Relaxed crystal structures

CaPb2As2 (R-3m), relaxed in r2SCAN+rVV10:
{"group": "R-3m", "cell": {"a": 4.215, "c": 27.707}, "sites": [["Ca", "3a", 0, 0, 0], ["Pb", "6c", 0, 0, 0.2164], ["As", "6c", 0, 0, 0.3971]]}
